Relaxed point defects in Zn2Ti3O8 (P63mc)

Each is one defect in a periodic cell, named by the atoms that it adds and removes. Nearby atoms may have rearranged, and its site needn't be the most stable one. Unless it was free, the lattice is the bulk crystal's, which may come from another functional.

Ga in place of one Ti atom (GaO48Ti17Zn12, charge -1), loosely relaxed in r2SCAN:
78
Lattice="-8.8744 -5.1236 0 0 -10.2472 0 -5.9162 0 9.3368" pbc="T T T"
O -7.247 -12.899 0.492
O -8.876 -10.072 0.485
O -2.966 -10.074 0.495
O -7.552 -7.777 0.487
O -4.292 -7.78 0.488
O -1.641 -7.781 0.478
O -5.923 -4.942 0.477
O -1.322 -2.655 0.484
O -4.596 -2.648 0.491
O -5.924 -10.25 0.621
O -8.879 -5.126 0.614
O -2.962 -5.126 0.607
Ti -5.921 -11.914 1.632
Ti -7.366 -9.418 1.632
Ti -4.477 -9.413 1.631
Ti -1.448 -9.414 1.623
Ti -8.878 -6.792 1.628
Ti -2.963 -6.793 1.62
Ti -7.434 -4.287 1.626
Ti -4.406 -4.291 1.615
Ti -1.518 -4.29 1.625
O -8.879 -13.708 2.56
O -10.398 -11.081 2.551
O -7.363 -11.082 2.567
O -4.481 -11.08 2.566
O -5.923 -8.586 2.566
O -10.318 -5.957 2.561
O -7.435 -5.958 2.558
O -4.403 -5.957 2.551
O -2.962 -3.461 2.553
O -8.881 -8.543 2.666
O -2.962 -8.541 2.664
O -5.918 -3.422 2.663
Zn -5.918 -6.827 3.64
Zn -2.965 -1.707 3.64
Zn -8.894 -11.954 3.655
Zn -11.822 -13.648 4.688
Zn -8.886 -8.552 4.689
Zn -5.9 -3.424 4.682
O -10.188 -12.721 5.147
O -10.508 -7.577 5.134
O -4.607 -7.606 5.135
O -5.938 -5.312 5.141
O -4.284 -2.447 5.142
O -8.863 -10.431 5.15
O -11.871 -10.226 5.243
O -7.249 -7.606 5.159
O -11.825 -5.291 5.159
O -7.534 -2.479 5.157
O -5.92 -10.254 5.284
O -8.869 -5.115 5.286
Ga -10.348 -11.111 6.275
Ti -7.371 -11.077 6.302
Ti -11.795 -8.641 6.283
Ti -5.9 -8.592 6.291
Ti -10.315 -5.96 6.297
Ti -7.422 -5.963 6.286
Ti -4.343 -5.958 6.297
Ti -8.866 -3.454 6.303
Ti -4.474 -0.853 6.293
O -13.351 -14.538 7.233
O -11.852 -11.917 7.234
O -13.281 -9.407 7.221
O -10.393 -9.4 7.231
O -7.349 -9.421 7.239
O -8.879 -6.788 7.232
O -10.306 -4.291 7.237
O -7.432 -4.301 7.238
O -5.908 -1.663 7.24
O -8.842 -11.968 7.344
O -11.83 -6.824 7.326
O -5.916 -6.836 7.325
Zn -11.827 -13.638 8.261
Zn -8.894 -8.559 8.262
Zn -5.909 -3.421 8.274
Zn -8.876 -11.957 9.319
Zn -11.835 -6.832 9.317
Zn -5.92 -6.835 9.317

Ga in place of one Ti atom (GaO48Ti17Zn12, charge +1), loosely relaxed in r2SCAN:
78
Lattice="-8.8744 -5.1236 0 0 -10.2472 0 -5.9162 0 9.3368" pbc="T T T"
Zn -2.979 -1.75 0.02
O -4.269 -7.813 0.436
O -7.25 -12.925 0.509
O -8.869 -10.088 0.484
O -2.96 -10.099 0.472
O -7.539 -7.809 0.48
O -1.613 -7.786 0.499
O -5.907 -4.977 0.472
O -4.604 -2.682 0.512
O -1.326 -2.687 0.479
O -5.929 -10.281 0.617
O -8.862 -5.163 0.589
O -2.955 -5.151 0.618
Ti -5.934 -11.942 1.631
Ti -1.441 -9.459 1.601
Ti -7.352 -9.442 1.644
Ti -4.474 -9.438 1.611
Ti -8.857 -6.816 1.577
Ti -2.948 -6.817 1.633
Ti -7.412 -4.343 1.614
Ti -4.393 -4.315 1.644
Ti -1.514 -4.315 1.613
O -10.296 -5.984 2.536
O -8.868 -13.789 2.56
O -10.38 -11.105 2.573
O -7.377 -11.099 2.595
O -4.487 -11.095 2.56
O -5.906 -8.604 2.557
O -2.957 -8.572 2.644
O -7.427 -6.002 2.554
O -4.389 -5.991 2.558
O -2.954 -3.485 2.568
O -8.87 -8.571 2.66
O -5.929 -3.452 2.67
Zn -8.893 -12.084 3.54
Zn -2.954 -1.67 3.543
Zn -5.889 -6.837 3.619
Zn -2.975 -8.509 4.635
Zn -8.896 -8.327 4.575
Zn -6.032 -3.376 4.65
O -10.187 -12.7 5.075
O -10.557 -7.51 5.076
O -11.88 -5.281 5.139
O -4.342 -2.489 5.111
O -7.608 -12.552 5.159
O -7.231 -7.581 5.161
O -4.604 -7.585 5.159
O -5.928 -5.262 5.17
O -11.876 -10.267 5.27
O -5.981 -10.255 5.344
O -8.865 -5.106 5.278
O -9.163 -9.958 5.698
Ti -11.923 -8.574 6.047
Ga -10.499 -11.33 6.312
Ti -5.919 -8.571 6.281
Ti -10.327 -5.96 6.32
Ti -7.411 -5.939 6.279
Ti -4.409 -5.944 6.344
Ti -8.86 -3.462 6.28
Ti -4.439 -0.759 6.276
Ti -7.323 -11.101 6.543
O -10.01 -9.468 6.895
O -13.335 -14.541 7.227
O -13.185 -9.37 7.232
O -8.888 -6.771 7.217
O -10.326 -4.263 7.191
O -7.418 -4.248 7.201
O -11.931 -11.936 7.317
O -11.831 -6.851 7.279
O -5.939 -6.803 7.336
O -5.899 -1.666 7.307
O -8.904 -11.986 7.359
O -7.244 -9.398 7.37
Zn -11.828 -13.675 8.319
Zn -8.789 -8.492 8.321
Zn -5.865 -3.466 8.305
Zn -14.775 -11.972 9.332
Zn -11.826 -6.866 9.292

Ga in place of one Ti atom (GaO48Ti17Zn12, atomic moments summing to 0.9 μB), loosely relaxed in r2SCAN:
78
Lattice="-8.8744 -5.1236 0 0 -10.2472 0 -5.9162 0 9.3368" pbc="T T T"
O -7.249 -12.893 0.494
O -8.88 -10.065 0.486
O -2.966 -10.065 0.486
O -7.55 -7.772 0.496
O -4.296 -7.778 0.489
O -1.65 -7.774 0.476
O -5.927 -4.928 0.467
O -4.604 -2.642 0.487
O -1.321 -2.646 0.484
O -5.929 -10.244 0.628
O -8.88 -5.112 0.62
O -2.967 -5.117 0.608
Ti -5.924 -11.91 1.635
Ti -7.365 -9.406 1.64
Ti -4.48 -9.406 1.63
Ti -1.451 -9.405 1.628
Ti -8.88 -6.785 1.626
Ti -2.968 -6.784 1.616
Ti -7.433 -4.279 1.625
Ti -4.403 -4.282 1.626
Ti -1.52 -4.29 1.621
O -4.414 -5.951 2.549
O -8.884 -13.69 2.567
O -10.4 -11.078 2.553
O -7.379 -11.083 2.572
O -4.478 -11.079 2.562
O -5.925 -8.582 2.576
O -10.321 -5.947 2.56
O -7.431 -5.95 2.556
O -2.965 -3.454 2.554
O -8.883 -8.537 2.665
O -2.966 -8.533 2.662
O -5.92 -3.416 2.664
Zn -5.922 -6.823 3.64
Zn -2.964 -1.703 3.628
Zn -8.891 -11.951 3.657
Zn -11.826 -13.645 4.672
Zn -8.895 -8.566 4.675
Zn -5.901 -3.437 4.671
O -10.183 -12.725 5.129
O -8.874 -10.454 5.131
O -10.512 -7.581 5.123
O -7.257 -7.616 5.148
O -4.615 -7.617 5.128
O -11.827 -5.292 5.149
O -5.937 -5.324 5.14
O -4.288 -2.456 5.139
O -7.536 -2.488 5.161
O -5.917 -10.27 5.297
O -11.879 -10.236 5.254
O -8.867 -5.129 5.293
Ga -10.356 -11.127 6.286
Ti -7.351 -11.102 6.329
Ti -11.792 -8.636 6.271
Ti -5.887 -8.599 6.301
Ti -10.321 -5.957 6.292
Ti -7.425 -5.988 6.294
Ti -4.359 -5.956 6.311
Ti -8.84 -3.468 6.319
Ti -4.459 -0.87 6.288
O -13.35 -14.547 7.232
O -11.86 -11.939 7.228
O -13.28 -9.411 7.222
O -10.377 -9.406 7.214
O -7.364 -9.428 7.221
O -8.882 -6.799 7.231
O -10.311 -4.289 7.226
O -7.423 -4.313 7.244
O -5.905 -1.675 7.25
O -8.85 -11.98 7.343
O -11.827 -6.83 7.327
O -5.924 -6.849 7.331
Zn -11.829 -13.644 8.275
Zn -8.898 -8.565 8.273
Zn -5.898 -3.429 8.295
Zn -8.881 -11.953 9.322
Zn -11.837 -6.823 9.318
Zn -5.923 -6.83 9.326
